Relaxed surfaces of KPb2C2O6F (P63/mmc)

Miller indices refer to the conventional cell with roughly a = 5.3 Å, c = 13.9 Å. A slab's termination, or an adsorbate's site, needn't be the most stable one. Unless it was free, the lattice is the bulk crystal's, which may come from another functional.

A (0001) slab with H2O added as an adsorbate (4 C, 2 F, 2 H, 2 K, 13 O and 4 Pb atoms), relaxed in r2SCAN+rVV10 with the first 17 atoms held:
27
Lattice="5.2721 0 0 -2.636 4.5657 0 0 0 27.1047" pbc="T T F"
Pb 0 3.044 6.586
C 0 0 6.907
O 1.114 0.643 6.899
O 4.158 0.643 6.899
O 2.636 3.279 6.899
K 2.636 1.522 8.853
F 0 3.044 8.855
C 0 0 10.858
O 1.115 0.644 10.865
O 4.157 0.644 10.865
O 2.636 3.278 10.865
Pb 0 3.044 11.208
Pb 2.636 1.522 13.396
C 0 0 13.746
O 0 1.288 13.74
O -1.521 3.922 13.74
O 1.521 3.922 13.74
F 2.642 1.556 15.746
K 0.001 3.038 15.73
O 1.551 4.152 17.528
O -1.492 4.138 17.612
C 0.029 0.205 17.681
O 0.026 1.477 17.913
Pb 2.676 1.466 18.059
H 0.219 3.256 19.215
O 0.272 3.822 19.999
H -0.523 3.612 20.498

A (0001) slab (4 C, 2 F, 2 K, 12 O and 4 Pb atoms), relaxed in HSE06+D4 with the first 17 atoms held:
24
Lattice="5.2721 0 0 -2.636 4.5657 0 0 0 27.1047" pbc="T T F"
Pb 0 3.044 6.586
C 0 0 6.907
O 1.114 0.643 6.899
O 4.158 0.643 6.899
O 2.636 3.279 6.899
K 2.636 1.522 8.853
F 0 3.044 8.855
C 0 0 10.858
O 1.115 0.644 10.865
O 4.157 0.644 10.865
O 2.636 3.278 10.865
Pb 0 3.044 11.208
Pb 2.636 1.522 13.396
C 0 0 13.746
O 0 1.288 13.74
O -1.521 3.922 13.74
O 1.521 3.922 13.74
F 2.636 1.522 15.763
K 0 3.044 15.781
C 0 0 17.753
O 0 1.28 17.759
O -1.528 3.926 17.759
O 1.528 3.926 17.759
Pb 2.636 1.522 18.041

A (0001) slab with H2O added as an adsorbate (4 C, 2 F, 2 H, 2 K, 13 O and 4 Pb atoms), relaxed in HSE06+D4 with the first 17 atoms held:
27
Lattice="5.2721 0 0 -2.636 4.5657 0 0 0 27.1047" pbc="T T F"
Pb 0 3.044 6.586
C 0 0 6.907
O 1.114 0.643 6.899
O 4.158 0.643 6.899
O 2.636 3.279 6.899
K 2.636 1.522 8.853
F 0 3.044 8.855
C 0 0 10.858
O 1.115 0.644 10.865
O 4.157 0.644 10.865
O 2.636 3.278 10.865
Pb 0 3.044 11.208
Pb 2.636 1.522 13.396
C 0 0 13.746
O 0 1.288 13.74
O -1.521 3.922 13.74
O 1.521 3.922 13.74
F 2.638 1.534 15.759
K 0.002 3.043 15.759
O 1.544 4.123 17.618
O -1.509 4.11 17.683
C 0.018 0.173 17.754
O 0.017 1.44 17.964
Pb 2.664 1.456 18.082
H 0.182 3.257 19.378
O 0.232 3.835 20.15
H -0.556 3.631 20.655
